Relaxed structures from a DFT study of one Au atom on free-standing pristine monolayer InSe

They can include metastable forms and reference structures, such as a clean host or a free molecule. Learned potentials proposed many of the starting structures, and made any amorphous part.

A slab (AuIn32Se32, net moment 1 μB), relaxed in r2SCAN+rVV10:
65
Lattice="16.0297 0 0 -8.0149 13.8821 0 0 0 19" pbc="T T F"
Se 2.008 1.125 6.024
Se 6.014 1.117 6.013
Se 10.012 1.117 6.013
Se 14.019 1.125 6.023
Se -0.001 4.598 6.02
Se 4.004 4.6 6.013
Se 8.013 4.593 6.018
Se 12.023 4.6 6.014
Se -2.005 8.064 6.026
Se 2.002 8.064 6.026
Se 6.003 8.062 6.013
Se 10.024 8.062 6.013
Se -4.005 11.531 6.02
Se -0.002 11.534 6.026
Se 4.001 11.531 6.02
Se 8.014 11.528 6.025
In -0.001 2.282 7.284
In 4.019 2.286 7.296
In 8.013 2.277 7.292
In 12.008 2.286 7.295
In -2.007 5.75 7.299
In 2.005 5.749 7.298
In 6.008 5.751 7.291
In 10.018 5.751 7.292
In -4.01 9.219 7.299
In -0.001 9.22 7.301
In 4.007 9.218 7.298
In 8.013 9.205 7.296
In -6.01 12.69 7.285
In -2.004 12.693 7.299
In 2.001 12.692 7.299
In 6.007 12.69 7.284
In -0.001 2.294 10.072
In 4.016 2.285 10.093
In 8.013 2.278 10.078
In 12.01 2.285 10.093
In -2.009 5.748 10.086
In 2.006 5.749 10.086
In 6.009 5.75 10.078
In 10.018 5.75 10.078
In -4.012 9.218 10.086
In -0.002 9.221 10.086
In 4.009 9.217 10.086
In 8.013 9.207 10.093
In -6 12.684 10.073
In -2.005 12.695 10.086
In 2.001 12.694 10.086
In 5.997 12.683 10.072
Se 1.976 1.107 11.382
Se 6.018 1.123 11.364
Se 10.008 1.123 11.363
Se 14.052 1.107 11.382
Se -0.001 4.592 11.364
Se 4.011 4.6 11.364
Se 8.013 4.593 11.351
Se 12.016 4.6 11.364
Se -2.006 8.063 11.36
Se 2.003 8.063 11.36
Se 6.006 8.055 11.364
Se 10.021 8.055 11.364
Se -4.01 11.535 11.365
Se -0.002 11.535 11.361
Se 4.007 11.534 11.364
Se 8.013 11.563 11.381
Au 8.009 13.843 12.987

A slab (AuIn32Se32, net moment 1 μB), relaxed in r2SCAN+rVV10:
65
Lattice="16.0297 0 0 -8.0149 13.8821 0 0 0 19" pbc="T T F"
Se -3.948 11.54 6.517
Se 10.046 1.149 6.613
Se 2.016 1.24 6.586
Se 6.051 1.159 6.578
Se -0.002 4.633 6.628
Se 12.029 4.64 6.641
Se 4.027 4.699 6.573
Se 8.042 4.657 6.601
Se 0.014 11.558 6.617
Se -2.005 8.089 6.653
Se 2.015 8.103 6.661
Se 9.989 8.145 6.692
Se 6.046 8.178 6.714
Se 4.016 11.563 6.677
Se 14.051 1.113 6.759
Se 8.017 11.636 6.811
In 4.06 2.373 7.808
In -5.871 12.797 7.807
In 8.044 2.335 7.864
In 12.018 2.327 7.911
In -1.992 5.777 7.93
In 2.007 5.776 7.906
In 6.038 5.811 7.883
In 10.026 5.804 7.921
In -3.997 9.287 7.906
In 0 9.256 7.917
In -2.001 12.724 7.857
In 1.997 12.726 7.909
In 0.03 2.345 7.96
In 3.995 9.266 7.976
In 8.037 9.302 8.05
In 5.954 12.708 8.082
In 8.066 2.334 10.648
In 4.17 2.438 10.582
In -5.617 12.946 10.561
In 11.991 2.324 10.686
In -2.002 5.748 10.718
In 1.99 5.731 10.698
In 6.031 5.805 10.661
In 10.025 5.812 10.707
In -0.03 9.234 10.701
In -4.019 9.267 10.697
In -2.012 12.728 10.654
In 1.892 12.719 10.695
In 0.052 2.27 10.752
In 3.944 9.201 10.768
In 7.985 9.312 10.837
In 5.692 12.55 10.864
Au 8.101 13.561 11.597
Se 6.07 1.172 11.901
Se 8.02 4.632 11.946
Se 10.007 1.15 11.968
Se -0.006 4.581 12.012
Se 12.009 4.624 11.985
Se 4.049 4.668 11.956
Se 1.93 8.026 11.993
Se 5.971 8.044 12.001
Se -2.03 8.078 11.967
Se 10.037 8.109 12.005
Se -3.981 11.567 12.019
Se -0.087 11.55 11.975
Se 13.862 1.157 12.13
Se 2.329 1.345 12.075
Se 3.708 11.47 12.122
Se 7.495 11.258 12.483

A slab (AuIn32Se32, net moment 1 μB), relaxed in r2SCAN+rVV10:
65
Lattice="16.0297 0 0 -8.0149 13.8821 0 0 0 19" pbc="T T F"
Se 2.048 1.185 6.727
Se 13.979 1.185 6.728
Se 8.013 11.519 6.726
Se 6.012 1.159 6.843
Se 10.014 1.159 6.843
Se 4.009 4.631 6.843
Se 8.012 4.628 6.817
Se 12.017 4.631 6.843
Se -0.002 4.676 6.807
Se -2.002 8.101 6.826
Se 2 8.1 6.826
Se 6.01 8.096 6.843
Se 10.017 8.097 6.843
Se -3.966 11.545 6.806
Se 3.964 11.545 6.806
Se -0.001 11.567 6.828
In -0.002 2.327 8.009
In -6 12.72 8.008
In 5.998 12.72 8.009
In 3.991 2.307 8.107
In 8.012 2.324 8.109
In 12.035 2.307 8.105
In -2.012 5.795 8.108
In 2.007 5.794 8.108
In 6.018 5.782 8.11
In 10.006 5.781 8.108
In -4.003 9.246 8.109
In 4 9.247 8.109
In -0.001 9.256 8.108
In 8.013 9.275 8.105
In -1.994 12.727 8.111
In 1.992 12.727 8.112
Au 8.014 13.88 9.499
In 3.993 2.304 10.899
In 8.014 2.324 10.892
In 12.036 2.305 10.898
In -2.011 5.793 10.892
In 2.006 5.791 10.891
In 6.017 5.779 10.893
In 10.008 5.778 10.89
In -4.001 9.244 10.893
In 4.001 9.245 10.892
In 0.001 9.252 10.896
In 8.015 9.27 10.898
In -1.995 12.723 10.894
In 1.993 12.724 10.896
In -0.001 2.326 10.99
In -6.001 12.718 10.992
In 5.999 12.717 10.991
Se 6.014 1.157 12.16
Se 10.014 1.159 12.16
Se 4.008 4.629 12.16
Se 8.013 4.627 12.183
Se 12.017 4.629 12.159
Se -0.002 4.676 12.196
Se -2.002 8.099 12.176
Se 2.001 8.097 12.176
Se 6.01 8.094 12.159
Se 10.019 8.093 12.158
Se -3.967 11.543 12.197
Se 3.964 11.543 12.197
Se -0.001 11.564 12.175
Se 2.048 1.181 12.274
Se 13.98 1.181 12.274
Se 8.014 11.515 12.274

A slab (AuIn32Se32, net moment 1 μB), relaxed in r2SCAN+rVV10:
65
Lattice="16.0297 0 0 -8.0149 13.8821 0 0 0 19" pbc="T T F"
Se 1.999 1.155 5.945
Se 6.029 1.144 6.819
Se 14.008 1.145 6.82
Se 0.004 4.645 6.819
Se 8.019 4.63 6.816
Se 12.018 4.631 6.823
Se 4.006 4.651 6.818
Se 2.002 8.096 6.833
Se 10.017 8.095 6.819
Se -3.988 11.561 6.82
Se -0.004 11.572 6.83
Se 4.008 11.571 6.837
Se 7.994 11.562 6.821
Se 10.017 1.166 6.854
Se -2.011 8.095 6.853
Se 6.018 8.096 6.85
In 0.226 2.18 7.731
In 3.778 2.184 7.722
In -6.01 12.987 7.731
In 8.002 2.332 8.112
In 12.033 2.329 8.114
In -2.01 5.767 8.111
In 2.003 5.782 8.111
In 6.022 5.77 8.109
In 10.015 5.787 8.104
In -4.028 9.257 8.112
In 0.002 9.26 8.108
In 4.003 9.256 8.109
In 8.032 9.26 8.112
In -2.005 12.727 8.115
In 2 12.723 8.112
In 6.012 12.728 8.116
Au 2.012 1.157 9.5
In 8.004 2.333 10.892
In 12.034 2.329 10.893
In -2.011 5.768 10.89
In 2 5.78 10.888
In 6.018 5.767 10.888
In 10.017 5.785 10.895
In -4.026 9.257 10.891
In 0.005 9.259 10.893
In 4.005 9.254 10.893
In 8.034 9.255 10.891
In -2.007 12.726 10.892
In 2 12.722 10.896
In 6.012 12.727 10.893
In 0.227 2.181 11.265
In 3.78 2.183 11.28
In -6.014 12.987 11.272
Se -2.01 8.095 12.149
Se 6.029 1.145 12.185
Se 14.01 1.146 12.186
Se 10.018 1.166 12.151
Se 0.002 4.645 12.183
Se 8.017 4.632 12.184
Se 12.017 4.632 12.181
Se 4.005 4.651 12.183
Se 2.002 8.095 12.168
Se 6.018 8.093 12.152
Se 10.018 8.094 12.183
Se -3.99 11.562 12.184
Se -0.004 11.57 12.173
Se 4.006 11.568 12.169
Se 7.995 11.559 12.184
Se 1.997 1.156 13.055

A slab (AuIn32Se32, net moment 1 μB), relaxed in r2SCAN+rVV10:
65
Lattice="16.0297 0 0 -8.0149 13.8821 0 0 0 19" pbc="T T F"
Se 14.036 1.151 5.943
Se 2.03 1.138 6.816
Se 10.014 1.137 6.818
Se 0.01 4.641 6.815
Se 4.024 4.624 6.818
Se 8.023 4.623 6.816
Se 12.036 4.641 6.817
Se -1.993 8.089 6.83
Se 6.022 8.085 6.817
Se -3.999 11.563 6.831
Se 0.013 11.564 6.831
Se 4 11.553 6.817
Se 8.044 11.555 6.817
Se 6.021 1.159 6.855
Se 2.021 8.088 6.854
Se 10.022 8.088 6.854
In -0.219 2.176 7.725
In 12.261 2.176 7.728
In 6.021 12.984 7.726
In 4.004 2.324 8.11
In 8.038 2.323 8.11
In -1.991 5.775 8.11
In 2.023 5.759 8.11
In 6.024 5.777 8.104
In 10.022 5.759 8.11
In -3.992 9.251 8.107
In 0.005 9.252 8.107
In 4.039 9.25 8.11
In 8.004 9.253 8.11
In -6.003 12.721 8.111
In -1.993 12.714 8.108
In 2.018 12.719 8.111
Au 14.038 1.151 9.5
In 4.004 2.324 10.89
In 8.038 2.323 10.889
In -1.991 5.775 10.888
In 2.023 5.759 10.889
In 6.024 5.776 10.895
In 10.022 5.759 10.889
In 4.039 9.25 10.889
In -3.992 9.251 10.892
In 0.006 9.251 10.892
In 8.004 9.252 10.889
In -6.003 12.72 10.889
In -1.993 12.713 10.892
In 2.018 12.718 10.889
In -0.219 2.175 11.275
In 12.262 2.175 11.272
In 6.021 12.984 11.273
Se 6.021 1.158 12.145
Se 2.021 8.088 12.145
Se 10.022 8.088 12.144
Se 2.03 1.138 12.184
Se 10.014 1.137 12.182
Se 0.01 4.641 12.183
Se 4.024 4.624 12.182
Se 8.023 4.622 12.183
Se 12.037 4.641 12.182
Se -1.993 8.089 12.169
Se 6.022 8.085 12.182
Se -3.999 11.563 12.169
Se 0.013 11.563 12.169
Se 4 11.553 12.183
Se 8.044 11.555 12.183
Se 14.036 1.15 13.057
